Relaxed structures: CaPb on amorphous Al2O3

The learned potential PET-MAD made the oxide and the electrode by melting and quenching. DFT then relaxed the atoms toward forces of 0.1 eV/Å.

A periodic stack of oxide and electrode (Al58Ca17O87Pb16), relaxed in r2SCAN:
178
Lattice="10.5 0 0 0 10.5 0 0 0 27.0375" pbc="T T T"
Al 3.295 9.289 0.017
Al 2.606 6.273 0.2
O 9.048 2.425 0.37
O 0.938 6.746 0.414
O 9.009 8.379 0.481
Al 1.677 3.055 0.55
O 6.54 6.712 0.576
Al 8.534 10.143 0.616
O 3.43 2.403 0.747
O 9.169 5.898 0.706
Al 4.852 1.28 0.778
O 1.026 1.368 1.309
O 0.301 3.993 1.286
Al 5.27 5.772 1.373
Al 7.704 7.661 1.47
O 2.577 9.262 1.536
O 3.65 6.338 1.726
O 7.095 9.281 1.671
Al 0.106 5.699 1.853
Al 9.29 2.272 2.143
O 8.73 0.564 2.155
O 5.892 1.258 2.209
O 5.937 4.89 2.707
O 7.972 3.327 2.754
Al 1.009 0.924 3.004
Al 7.021 10.433 2.98
O 1.282 6.234 3.083
O 7.505 6.932 3.081
Al 2.339 9.329 3.196
Al 7.805 5.077 3.31
Al 6.544 2.441 3.377
O 9.547 5.458 3.413
Al 2.986 6.378 3.364
O 0.554 9.747 3.528
O 0.01 2.253 3.563
O 2.64 0.568 3.681
O 2.954 7.992 4.136
O 3.443 4.92 4.242
O 7.333 1.135 4.32
O 6.097 9.311 4.25
O 5.278 2.994 4.437
Al 5.276 4.783 4.393
Al 6.649 7.63 4.442
Al 0.248 6.102 4.562
O 5.317 6.539 4.892
O 7.186 4.707 4.96
Al 0.283 2.965 5.206
Al 0.172 9.375 5.249
Al 2.654 0.848 5.468
O 0.844 4.677 5.457
O 0.546 7.627 5.458
O 1.896 2.412 5.68
O 4.381 0.858 5.908
Al 2.67 4.502 5.859
O 7.603 7.615 5.92
Al 2.444 8.057 5.923
Al 5.368 9.867 5.863
Al 7.98 1.132 5.985
O 9.207 2.611 5.961
O 1.804 9.817 5.956
Al 5.112 2.492 6.142
O 9.263 10.099 6.052
Al 7.942 3.85 6.333
O 2.926 6.339 6.441
O 4.286 8.559 6.45
Al 4.648 6.809 6.546
O 6.814 2.495 6.667
O 4.158 3.876 6.679
O 6.865 10.288 6.727
Al 8.095 9.032 6.934
O 8.461 5.119 7.41
Al 7.449 6.547 7.421
O 5.756 6.176 7.704
O 8.022 7.967 8.325
Ca 4.767 4.41 9.057
Ca 9.934 5.111 9.233
Pb 3.982 0.972 9.431
Ca 2.587 8.554 9.71
Pb 1.614 2.93 9.984
Pb 6.907 1.782 10.256
Ca 7.395 7.957 10.475
Ca 9.952 0.647 11.122
Pb 2.549 5.691 11.129
Pb 7.446 4.631 11.279
Pb 0.034 7.764 11.358
Pb 4.498 9.493 11.996
Pb 7.36 10.115 12.766
Ca 10.432 4.522 12.875
Ca 2.829 1.81 12.97
Ca 5.428 6.433 13.206
Ca 2.026 8.367 13.806
Ca 7.025 2.506 13.866
Ca 8.927 7.873 14.196
Pb 2.933 4.925 14.348
Pb 10.223 0.586 14.533
Ca 5.417 9.91 15.279
Pb 8.352 4.779 15.488
Pb 4.397 2.428 15.803
Pb 0.594 6.209 15.858
Ca 1.248 2.894 16.405
Pb 2.371 10.444 16.42
Pb 7.025 7.295 16.787
Pb 8.704 2.041 17.026
Ca 3.323 7.014 17.222
Ca 9.994 9.19 17.549
Ca 5.929 3.406 18.298
Ca 9.603 5.292 18.484
Al 6.731 6.324 19.332
O 2.424 6.742 19.361
O 5.143 5.469 19.5
O 10.036 7.889 19.582
O 6.134 2.086 20.109
O 8.071 5.416 20.137
Al 0.995 7.166 20.342
O 6.947 7.839 20.271
Al 3.747 6.108 20.358
Al 8.669 8.368 20.669
O 8.313 10.06 20.764
Al 7.043 0.708 20.923
O 0.289 5.508 20.983
O 4.263 7.491 21.39
Al 5.785 8.357 21.488
Al 6.01 2.999 21.623
Al 9.062 5.5 21.588
O 5.601 10.136 21.622
O 2.881 5.399 21.751
O 1.449 7.948 21.853
O 9.182 7.31 22.14
O 7.368 1.928 22.213
O 6.107 4.574 22.278
Al 1.294 4.985 22.428
O 4.63 2.234 22.534
O 9.168 4.179 22.711
Al 2.91 7.1 22.71
Al 4.553 0.413 22.811
O 6.546 7.58 22.871
O 2.814 0.757 23.319
O 1.505 3.413 23.312
Al 5.905 5.931 23.283
Al 0.094 7.661 23.308
Al 3.048 2.561 23.405
Al 8.408 2.748 23.354
O 1.294 6.324 23.627
O 3.292 8.652 23.806
O 4.282 6.325 23.886
O 0.349 9.458 23.855
O 9.704 1.69 24.085
Al 2.057 9.874 24.15
O 5.401 0.529 24.368
Al 7.585 7.832 24.365
O 7.912 9.632 24.467
Al 9.48 10.425 24.607
Al 5.536 2.258 24.689
O 7.234 2.695 24.703
Al 0.346 3.009 24.688
O 6.994 6.045 24.712
O 3.975 3.116 24.809
O 9.413 7.415 24.88
Al 4.377 7.722 24.91
O 5.957 8.355 25.325
O 10.065 4.295 25.475
Al 6.287 10.06 25.587
O 2.129 10.088 25.938
O 1.28 2.216 25.977
Al 6.678 5.502 26.303
O 3.44 7.619 26.395
O 9.894 10.473 26.357
Al 7.466 2.388 26.525
Al 4.029 3.597 26.537
O 7.343 0.549 26.622
O 5.588 2.377 26.565
Al 9.904 7.151 26.589
Al 0.938 0.643 26.735
O 7.56 4.158 26.839
O 5.03 5.013 26.807
O 2.52 4.54 26.873
O 4.763 10.249 26.925
Al 9.352 4.188 27.034

A periodic stack of oxide and electrode (Al58Ca17O87Pb16), relaxed in r2SCAN:
178
Lattice="10.5 0 0 0 10.5 0 0 0 25.8771" pbc="T T T"
O 5.546 0.849 0.102
O 2.743 1.439 0.228
O 7.056 7.55 0.431
O 2.462 9.552 0.433
Al 8.763 1.238 0.511
Al 0.659 9.792 0.739
Al 2.332 7.697 0.774
O 4.226 7.651 1
O 0.425 3.01 1.073
O 5.543 3.504 1.132
Al 6.962 4.575 1.286
Al 1.509 4.504 1.353
O 0.626 8.175 1.535
Al 2.883 0.437 1.732
O 2.125 6.256 1.821
O 10.427 5.124 2.064
O 1.137 0.356 2.244
O 9.024 1.506 2.175
Al 7.381 7.36 2.226
Al 9.683 3.436 2.284
O 6.498 5.852 2.37
Al 4.379 3.299 2.501
O 8.005 3.961 2.544
O 2.852 4.113 2.506
Al 0.205 6.797 2.618
Al 4.562 8.094 2.682
O 3.909 1.63 2.806
O 3.809 9.681 2.912
O 8.943 7.281 3.104
O 6.289 8.508 3.067
Al 10.345 1.05 3.291
Al 2.674 5.615 3.536
O 10.315 2.827 3.838
O 4.112 6.736 3.78
O 5.243 3.999 3.937
Al 6.985 4.678 3.929
Al 4.356 0.474 4.039
O 1.234 6.543 4.118
O 9.987 0.018 4.574
O 6.099 0.503 4.61
Al 6.54 9.277 4.7
O 6.906 6.268 4.875
O 7.607 3.291 5.034
Al 8.664 6.986 4.964
Al 9.384 3.628 5.135
O 2.657 4.346 5.054
O 9.303 5.34 5.1
Al 5.219 6.74 5.227
O 7.997 8.738 5.416
O 3.457 0.322 5.548
Al 4.347 4.031 5.556
O 5.151 8.511 5.554
Al 6.715 1.911 5.708
Al 1.153 6.925 5.838
O 10.116 7.767 5.934
Al 9.599 9.5 5.878
O 5.06 2.493 6.138
O 2.563 7.855 6.305
Al 1.547 3.875 6.438
O 4.691 5.548 6.375
Al 3.652 9.216 6.44
O 10.403 3 6.464
O 7.806 1.395 6.965
Al 3.775 1.472 6.981
O 1.229 5.543 7.019
O 2.733 2.907 7.315
O 10.003 10.41 7.338
Al 9.552 1.642 7.449
Ca 3.33 6.463 8.059
Ca 10.113 5.781 8.705
Ca 7.157 0.364 9.023
Pb 3.94 10.112 9.032
Ca 0.594 10.066 9.322
Ca 3.048 2.757 9.74
Pb 9.583 2.716 10.049
Pb 1.794 7.474 10.702
Pb 6.131 7.852 10.85
Pb 9.137 8.006 10.93
Pb 6.234 2.708 11.248
Pb 4.154 5.505 11.172
Pb 1.28 1.616 12.065
Pb 5.123 0.02 12.204
Ca 0.602 4.822 12.278
Ca 8.651 0.495 12.55
Ca 1.537 9.244 13.424
Pb 7.908 4.112 13.452
Ca 3.852 3.014 13.757
Ca 4.539 6.927 14.123
Ca 8.817 7.141 14.242
Pb 6.618 9.498 14.717
Pb 10.449 2.547 14.767
Pb 1.52 5.769 15.259
Pb 9.63 10.018 15.614
Pb 3.853 0.289 15.684
Pb 6.603 5.002 16.155
Ca 7.079 1.794 16.373
Ca 1.56 8.322 17.005
Ca 1.208 1.377 17.416
Ca 9.717 4.857 17.398
Ca 6.201 7.987 17.398
Ca 3.721 4.402 17.451
Al 3.879 10.227 18.366
O 7.573 1.714 18.684
O 2.108 9.93 18.73
O 7.802 8.264 18.914
O 4.699 8.796 18.939
O 10.329 3.16 18.956
O 2.421 2.347 19.144
O 9.984 0.409 19.415
O 4.806 3.842 19.419
O 4.789 0.885 19.48
Al 9.121 1.987 19.486
Al 7.845 6.613 19.699
Al 8.822 9.402 19.709
Al 6.507 1.03 19.901
O 5.856 6.641 19.924
Al 0.882 9.945 19.933
Al 3.975 2.386 19.965
Al 1.256 3.351 20.021
O 10.358 8.525 20.182
O 7.502 4.82 20.386
Al 5.761 4.932 20.364
O 2.259 4.691 20.496
Al 4.922 8.058 20.477
O 7.722 10.415 20.712
Al 10.108 6.857 21.106
O 8.805 2.421 21.206
O 6.327 1.923 21.406
O 8.339 7.279 21.368
O 3.479 8.309 21.521
Al 8.506 4.135 21.619
O 1.367 10.279 21.594
O 3.843 2.622 21.731
O 0.888 2.669 21.683
Al 3.359 4.34 21.799
O 10.038 5.059 21.845
O 5.839 8.693 21.915
O 5.013 5.021 22.014
Al 7.923 1.075 22.142
Al 1.952 8.722 22.291
Al 0.644 1.124 22.547
O 0.694 7.49 22.522
Al 7.255 7.889 22.591
Al 5.217 1.867 22.805
Al 0.675 4.08 22.806
O 9.499 0.496 22.979
Al 4.44 9.207 23.018
O 7.7 4.172 23.189
O 2.305 4.771 23.154
O 4.273 0.485 23.413
O 6.817 0.778 23.502
Al 5.946 4.918 23.603
O 6.733 6.576 23.694
O 2.754 9.166 23.764
O 8.271 8.509 23.877
O 1.625 1.352 23.957
O 5.421 3.185 24.092
O 10.335 3.413 24.227
Al 0.43 7.289 24.316
Al 9.296 9.909 24.434
O 5.402 8.838 24.545
O 9.632 6.168 24.638
Al 2.897 0.273 24.677
Al 8.713 4.047 24.676
Al 2.906 5.342 24.734
O 4.639 5.806 24.784
Al 8.04 6.859 24.933
Al 6.419 10.291 24.937
O 0.131 8.894 24.973
O 1.978 6.826 25.087
Al 1.213 2.344 25.487
Al 5.357 7.344 25.522
Al 5.995 2.455 25.626
O 7.612 5.121 25.643
O 10.339 0.715 25.733
O 7.889 2.634 25.661
O 2.205 4.071 25.655
O 8.039 10.285 25.69

A periodic stack of oxide and electrode (Al58Ca17O87Pb16), relaxed in r2SCAN:
178
Lattice="10.5 0 0 0 10.5 0 0 0 26.8572" pbc="T T T"
O 8.583 8.362 0.183
O 6.317 0.057 0.404
O 0.826 0.677 0.362
O 8.468 1.819 0.542
O 5.979 7.394 0.52
Al 6.684 5.826 0.745
Al 6.888 8.858 0.74
Al 9.662 7.115 0.855
Al 10.004 1.397 1.276
Al 3.59 5.937 1.338
Al 2.312 1.342 1.385
O 5.155 4.947 1.4
Al 2.17 8.671 1.542
O 8.238 6.273 1.696
Al 7.302 0.874 1.822
O 0.67 7.604 1.801
O 3.289 2.675 2.106
O 6.196 2.182 2.159
O 3.416 7.548 2.28
O 2.493 10.269 2.321
Al 4.961 3.342 2.357
O 2.343 5.131 2.405
O 7.137 9.535 2.434
O 0.791 2.001 2.481
O 9.036 0.807 2.695
Al 1.236 6.361 3.037
Al 8.471 5.907 3.361
Al 2.567 3.534 3.53
O 10.218 5.6 3.453
Al 10.315 1.241 3.819
O 4.325 4.043 3.903
Al 7.076 8.838 4.034
Al 2.501 0.13 4.06
O 8.14 4.303 4.065
Al 3.792 7.684 4.135
O 8.237 7.404 4.303
O 5.641 7.839 4.327
O 1.917 7.265 4.39
O 2.86 1.784 4.548
O 0.775 10.43 4.605
Al 10.071 4.265 4.654
O 1.411 4.225 4.827
O 3.51 9.399 4.797
O 10.027 2.469 5.001
O 7.135 10.077 5.398
Al 4.577 4.681 5.507
O 4.06 6.399 5.488
O 5.615 2.294 5.704
Al 7.643 4.19 5.792
Al 3.915 2.015 5.979
O 6.206 5.211 6.033
Al 5.694 7.041 6.002
Al 8.804 7.047 6.004
O 9.15 5.276 6.059
Al 1.432 7.26 6.084
O 10.266 8.015 6.095
Al 0.427 9.688 6.206
Al 6.878 1.265 6.281
O 3.457 3.688 6.487
O 8.079 2.599 6.578
Al 1.77 4.259 6.628
Al 3.608 9.532 6.624
Al 9.849 2.138 6.796
O 7.315 7.639 6.752
O 1.956 8.841 6.848
O 5.018 8.516 6.957
Al 6.646 9.28 7.018
O 3.72 0.689 7.08
O 1.673 5.936 7.143
O 10.182 0.428 7.153
O 0.521 3.292 7.412
O 6.592 0.338 7.766
Ca 2.183 7.028 9.227
Ca 5.093 1.24 9.307
Ca 10.434 10.291 9.463
Ca 0.025 3.978 9.578
Pb 9.487 7.019 9.96
Pb 3.503 4.151 10.055
Ca 6.816 4.733 10.8
Pb 8.464 1.828 10.868
Pb 3.136 9.744 10.925
Pb 4.56 6.991 11.561
Ca 7.415 9.128 11.55
Pb 0.266 8.764 12.418
Ca 1.093 1.679 12.595
Ca 1.845 5.578 12.757
Pb 4.425 3.55 12.873
Pb 8.848 6.11 13.034
Ca 4.534 0.306 13.649
Ca 7.528 2.754 13.787
Pb 2.893 8.114 14.337
Pb 7.625 9.924 14.656
Ca 5.945 6.654 14.817
Pb 10.485 4.288 15.095
Pb 1.631 0.271 15.39
Ca 10.194 7.974 15.628
Ca 3.189 3.05 15.757
Pb 5.957 1.211 16.66
Ca 9.436 1.185 16.69
Pb 2.378 6.058 16.668
Pb 7.741 4.066 16.82
Pb 6.864 8.705 17.391
Ca 3.513 9.438 17.488
Ca 10.456 4.972 18.457
Ca 5.167 5.66 18.511
O 9.27 0.947 18.9
Al 8.472 9.899 19.428
Al 8.101 2.13 19.549
O 2.564 9.393 19.695
O 10.177 9.148 19.763
O 6.694 5.989 20.142
O 9.558 6.051 20.225
O 3.494 6.344 20.152
O 1.411 1.565 20.28
O 9.383 3.341 20.287
O 6.922 3.369 20.297
Al 1.054 10.16 20.251
O 7.324 0.55 20.352
O 4.749 1.233 20.392
O 5.215 8.669 20.377
Al 8.061 4.872 20.515
Al 3.463 8.095 20.501
O 3.771 3.484 20.743
Al 9.646 7.761 20.728
Al 3.109 1.787 20.76
Al 6.528 7.541 20.877
O 8.022 8.448 20.855
Al 5.778 10.348 20.851
Al 5.463 2.807 21.021
Al 0.381 2.876 21.092
O 1.147 4.546 21.328
Al 2.964 5.029 21.263
O 0.909 9.946 22.007
Al 10.295 5.601 22.23
O 0.181 7.361 22.166
O 3.07 8.031 22.216
O 8.431 5.291 22.283
O 3.008 1.225 22.433
O 6.036 7.175 22.586
O 5.426 10.183 22.577
O 5.688 2.426 22.726
O 0.357 2.282 22.75
O 3.624 5.373 22.821
Al 4.248 6.942 23.085
Al 1.462 8.414 23.056
Al 1.45 0.708 23.16
Al 4.535 1.129 23.352
Al 7.237 6.073 23.395
O 0.081 5.029 23.961
Al 5.621 9.286 24.136
Al 5.55 3.399 24.24
O 6.246 4.926 24.164
O 2.024 9.757 24.184
O 3.971 2.659 24.445
Al 0.291 3.158 24.359
O 1.785 7.149 24.457
O 8.411 6.717 24.596
O 4.453 7.939 24.569
O 1.27 1.51 24.84
O 7.159 9.118 24.798
O 4.825 0.204 24.866
O 10.15 9.33 25.085
O 9.21 3.371 25.185
Al 8.668 8.468 25.217
Al 9.106 5.231 25.363
Al 1.372 5.687 25.428
Al 2.656 2.461 25.522
O 1.627 3.893 25.515
Al 2.995 7.825 25.572
O 6.256 2.475 25.685
Al 1.075 10.141 25.691
Al 5.226 1.083 26.318
Al 7.843 3.003 26.271
O 10.335 6.021 26.441
O 7.686 4.766 26.558
O 2.86 6.294 26.589
O 2.27 9.008 26.68
O 3.453 1.477 26.787

A periodic stack of oxide and electrode (Al58Ca17O87Pb16), relaxed in r2SCAN:
178
Lattice="10.5 0 0 0 10.5 0 0 0 25.8895" pbc="T T T"
O 8.233 0.276 0.035
Al 4.915 5.116 0.292
O 8.062 2.702 0.43
O 5.347 3.368 0.53
Al 7.672 7.008 0.452
O 5.917 6.488 0.574
O 3.204 5.291 0.83
O 3.76 8.418 0.76
Al 2.165 7.581 1.026
O 4.525 0.788 1.149
Al 0.744 2.147 1.233
O 0.733 6.369 1.16
Al 3.014 10.169 1.213
O 6.95 8.596 1.369
Al 8.395 0.917 1.642
Al 6.82 3.128 1.575
Al 5.281 7.982 1.683
O 1.587 3.549 1.777
O 1.521 9.124 1.79
O 2.041 1.118 1.948
O 8.513 6.825 2.058
O 9.802 1.92 2.22
O 9.176 9.908 2.294
O 6.839 1.482 2.381
Al 2.177 5.132 2.394
Al 10.145 6.422 2.573
Al 8.184 8.504 2.649
O 6.77 4.441 2.659
O 2.694 6.867 2.747
O 4.857 9.41 2.83
Al 5.293 0.655 2.873
Al 0.279 9.451 3.042
Al 2.61 2.515 3.075
O 5.596 7.092 3.306
O 3.319 4.174 3.464
O 0.581 5.327 3.581
O 10.009 7.906 3.62
O 4.062 1.651 3.775
Al 6.503 5.647 3.845
Al 10.198 1.709 3.884
O 1.206 2.544 4.272
O 7.586 8.587 4.332
Al 5.761 8.787 4.293
O 0.183 0.083 4.359
Al 3.094 7.332 4.375
O 5.992 0.117 4.62
O 8.737 1.607 4.826
O 7.866 6.106 5.005
O 1.916 8.545 4.989
Al 3.849 4.524 5.131
Al 8.913 7.613 5.188
O 5.55 5.029 5.302
Al 0.866 5.425 5.329
O 4.382 8.248 5.327
O 2.657 5.87 5.381
Al 7.141 1.135 5.503
Al 4.336 1.636 5.581
Al 9.652 0.378 5.992
Al 1.431 2.659 6.024
O 3.215 3.076 6.005
O 10.419 6.745 5.961
O 5.898 2.176 6.181
Al 3.175 9.243 6.152
O 9.672 9.055 6.295
O 3.362 0.421 6.359
Al 0.756 8.239 6.355
O 0.534 4.128 6.492
Al 7.04 5.422 6.519
O 0.517 1.317 6.688
O 8.052 0.524 6.908
O 8.131 4.147 7.125
O 2.067 8.692 7.467
Al 9.717 4.238 7.955
Ca 7.011 2.397 8.186
Ca 1.798 0.467 8.292
Ca 8.307 9.394 8.456
Pb 6.567 6.68 9.123
Pb 5.171 10.04 9.222
Ca 2.407 7.686 9.553
Pb 9.701 6.409 10.061
Pb 9.601 2.116 10.187
Pb 0.065 9.684 10.555
Ca 1.252 4.213 11.022
Pb 3.035 0.918 11.051
Pb 6.54 1.143 11.428
Ca 7.066 4.539 11.816
Pb 3.926 5.928 11.819
Ca 8.072 8.659 12.372
Ca 4.502 9.188 12.834
Ca 0.23 1.167 13.067
Ca 1.06 7.583 13.085
Ca 3.83 2.883 13.558
Pb 0.971 4.336 14.405
Ca 7.083 0.947 14.648
Ca 4.162 6.513 14.975
Pb 9.755 9.449 15.133
Pb 6.074 4.105 15.489
Pb 6.524 8.463 15.506
Pb 2.588 9.469 15.457
Pb 8.921 3.155 15.948
Ca 9.112 6.417 15.884
Ca 0.98 1.451 16.643
Pb 4.636 1.472 16.581
Pb 2.936 4.173 16.823
Ca 8.358 10.198 17.936
O 9.55 6.106 18.052
Ca 4.456 9.068 18.09
Al 9.131 4.434 18.407
O 0.105 0.625 18.708
O 3.007 0.115 19.252
O 7.998 1.732 19.306
Al 10.066 7.198 19.327
O 1.147 8.247 19.337
Al 1.3 10.006 19.338
O 10.328 3.428 19.436
Al 3.766 1.823 19.467
O 8.911 8.6 19.481
O 7.729 4.463 19.609
Al 9.698 1.796 19.658
O 5.163 3.044 19.669
O 6.345 7.407 19.905
Al 6.888 2.922 19.968
O 1.019 5.929 20.033
O 2.735 3.25 20.151
Al 1.235 4.169 20.217
Al 2.23 7.198 20.446
O 3.571 5.923 20.536
O 3.721 8.373 20.507
Al 4.247 4.262 20.636
Al 7.422 5.97 20.631
Al 7.582 8.553 20.645
O 9.212 6.311 20.749
Al 4.935 7.022 21.016
O 7.1 10.116 21.09
O 1.47 10.299 21.11
O 4.204 1.029 21.247
O 5.869 5.273 21.247
Al 3.278 10.013 21.175
O 9.609 1.219 21.369
O 6.769 2.294 21.728
Al 7.886 0.909 21.872
O 0.694 4.374 21.918
Al 0.09 6.092 21.867
O 1.358 7.421 22.107
O 7.499 7.51 22.069
Al 0.485 0.599 22.279
Al 5.091 2.04 22.392
O 4.428 3.663 22.355
O 4.972 6.971 22.841
O 3.241 9.406 22.931
Al 5.236 5.156 23.076
O 1.16 2.002 23.151
Al 0.383 3.589 23.433
O 9.868 5.991 23.491
Al 6.569 7.507 23.545
Al 1.692 8.538 23.503
O 8.174 0.632 23.602
O 0.736 10.068 23.692
O 9.164 3.353 23.918
O 6.848 5.478 23.853
O 4.906 1.301 24.06
Al 8.506 5.032 24.19
O 5.876 9.268 24.155
Al 4.302 10.048 24.176
Al 1.584 1.056 24.636
O 4.224 4.904 24.552
Al 7.528 9.773 24.714
O 1.09 4.61 24.751
O 7.837 8.001 24.805
Al 8.808 1.808 24.977
O 1.459 7.547 25.003
Al 0.2 6.186 25.205
O 2.788 2.528 25.311
Al 2.699 4.297 25.297
O 2.867 10.456 25.272
O 0.148 1.635 25.553
Al 4.43 1.967 25.719
O 8.938 5.774 25.729

A periodic stack of oxide and electrode (Al58Ca17O87Pb16), relaxed in r2SCAN:
178
Lattice="10.5 0 0 0 10.5 0 0 0 25.3571" pbc="T T T"
O 7.53 8.414 0.036
Al 9.865 3.266 0.366
O 6.792 5.897 0.604
O 1.792 6.034 0.615
Al 0.124 6.303 0.737
O 1.167 3.164 1.042
O 8.982 1.821 1.06
O 4.365 1.592 1.206
O 6.452 3.34 1.2
O 3.949 4.497 1.196
Al 7.196 1.7 1.335
O 9.763 4.854 1.358
O 2.3 9.461 1.392
O 6.585 0.055 1.508
Al 4.823 10.253 1.496
Al 9.809 0.29 1.566
O 5.393 8.473 1.848
Al 7.226 8.914 1.756
Al 4.833 3.133 1.923
Al 2.697 5.491 1.972
O 0.093 7.576 2.021
O 0.739 0.981 2.26
Al 6.856 5.887 2.397
Al 1.671 8.227 2.467
O 8.864 9.561 2.482
O 7.693 7.411 2.713
Al 1.243 2.792 2.79
O 2.974 7.101 2.753
Al 2.243 0.247 2.904
Al 9.456 4.651 3.099
O 4.027 10.437 3.121
O 7.344 1.816 3.192
O 7.727 4.563 3.187
Al 4.638 7.57 3.171
O 1.985 4.581 3.337
O 5.354 5.96 3.295
Al 9.311 7.828 3.307
O 5.174 3.319 3.627
O 10.248 3.2 3.705
O 2.352 1.839 3.795
O 1.44 9.387 3.83
O 9.729 6.09 3.98
Al 6.973 3.307 4.215
Al 7.824 0.875 4.609
O 4.809 8.515 4.656
Al 4.767 10.29 4.723
Al 4.757 4.669 4.755
O 9.58 0.501 4.885
O 9.771 8.238 5.038
Al 2.215 5.111 5.118
Al 9.95 2.259 5.208
Al 0.269 9.677 5.193
O 6.322 0.349 5.325
O 3.72 6.068 5.259
O 8.194 2.513 5.414
Al 2.564 2.097 5.537
O 3.273 3.71 5.577
O 6.316 4.381 5.555
Al 9.916 6.514 5.69
O 3.616 0.605 5.89
O 1.035 5.942 6.096
Al 4.544 7.452 6.066
O 0.896 2.277 6.179
O 6.018 6.905 6.658
O 1.118 10.024 6.652
Al 6.972 5.505 6.796
O 8.692 5.98 6.807
O 3.308 8.274 6.942
Al 2.821 9.934 7.185
Ca 5.764 1.336 7.538
Ca 2.099 6.846 8.166
Ca 0.381 1.058 8.308
Pb 5.96 4.422 9.236
Ca 8.809 6.349 9.183
Pb 7.237 9.503 9.558
Pb 3.385 0.229 9.706
Pb 9.122 3.324 10.341
Pb 4.966 7.11 10.377
Pb 0.483 8.905 10.437
Ca 3.149 3.321 10.524
Pb 6.304 1.776 10.905
Pb 1.047 5.89 10.953
Ca 9.103 0.581 12.107
Pb 8.175 7.863 12.081
Ca 4.938 9.684 12.346
Ca 6.985 4.903 12.432
Pb 1.645 1.505 13.095
Ca 3.41 5.883 13.152
Ca 10.469 4.337 13.451
Ca 1.015 8.802 13.753
Ca 6.033 1.919 14.451
Pb 7.533 9.553 14.66
Pb 3.447 0.184 15.261
Pb 5.411 4.915 15.426
Pb 9.923 1.145 15.473
Pb 8.422 4.031 15.811
Pb 1.549 6.307 15.781
Ca 2.317 3.168 16.005
Ca 4.426 7.87 16.348
Ca 8.96 7.095 16.37
Ca 1.448 9.611 17.707
Ca 5.175 3.088 18.038
Al 2.566 5.575 18.206
O 2.918 3.732 18.328
Al 8.275 4.134 18.593
O 3.549 8.658 18.646
O 9.216 7.821 18.732
O 6.675 9.986 18.901
O 6.587 4.576 18.999
O 6.175 7.576 18.986
O 8.227 2.344 19.066
O 0.315 3.027 19.196
O 3.921 6.066 19.332
O 1.467 6.679 19.311
Al 7.7 8.512 19.269
Al 5.125 9.111 19.291
O 0.591 0.421 19.425
Al 5.675 5.949 19.504
Al 1.993 2.963 19.593
Al 7.146 1.05 19.666
O 9.414 5.18 19.742
Al 9.796 1.628 19.798
Al 10.24 6.791 19.789
O 5.569 1.712 20.042
Al 2.888 7.596 20.095
O 8.608 0.311 20.446
O 2.739 1.603 20.561
Al 1.623 0.187 20.799
Al 10.431 4.093 20.783
O 1.746 4.231 20.886
O 1.883 8.923 20.86
O 4.743 9.222 20.963
O 7.707 8.337 21.054
Al 4.348 1.922 21.279
O 6.056 5.831 21.298
O 9.915 2.511 21.387
O 4.399 3.714 21.611
O 10.407 7.177 21.618
O 3.207 6.755 21.718
Al 3.042 4.95 21.786
Al 8.38 9.825 21.868
Al 6.695 7.29 22.046
Al 6.026 4.257 22.209
O 7.279 3.01 22.328
Al 0.796 8.67 22.317
O 0.77 0.032 22.355
O 9.804 4.726 22.429
Al 5.235 9.782 22.519
O 6.86 10.476 22.459
O 4.527 0.96 22.786
Al 9.212 3.085 22.95
Al 9.436 6.337 22.961
O 9.44 9.002 23.015
O 5.715 8.201 23.219
Al 7.18 1.487 23.277
O 7.675 6.561 23.316
O 8.899 1.228 23.369
O 2.785 5.19 23.527
Al 3.177 6.977 23.532
O 2.079 8.415 23.761
Al 0.046 0.709 23.875
O 5.685 4.428 23.959
O 0.243 2.634 24.157
O 3.498 2.894 24.475
O 8.533 3.774 24.601
O 9.945 6.985 24.611
O 1.757 0.732 24.664
Al 4.572 1.427 24.666
Al 4.035 4.719 24.723
O 4.483 6.615 24.712
Al 6.269 7.203 24.733
Al 9.138 8.612 24.708
O 6.358 1.613 24.774
Al 1.868 2.475 24.928
Al 2.525 9.691 25.008
O 4.257 10.123 25.054
Al 6.972 4.313 25.176
O 10.02 10.037 25.301
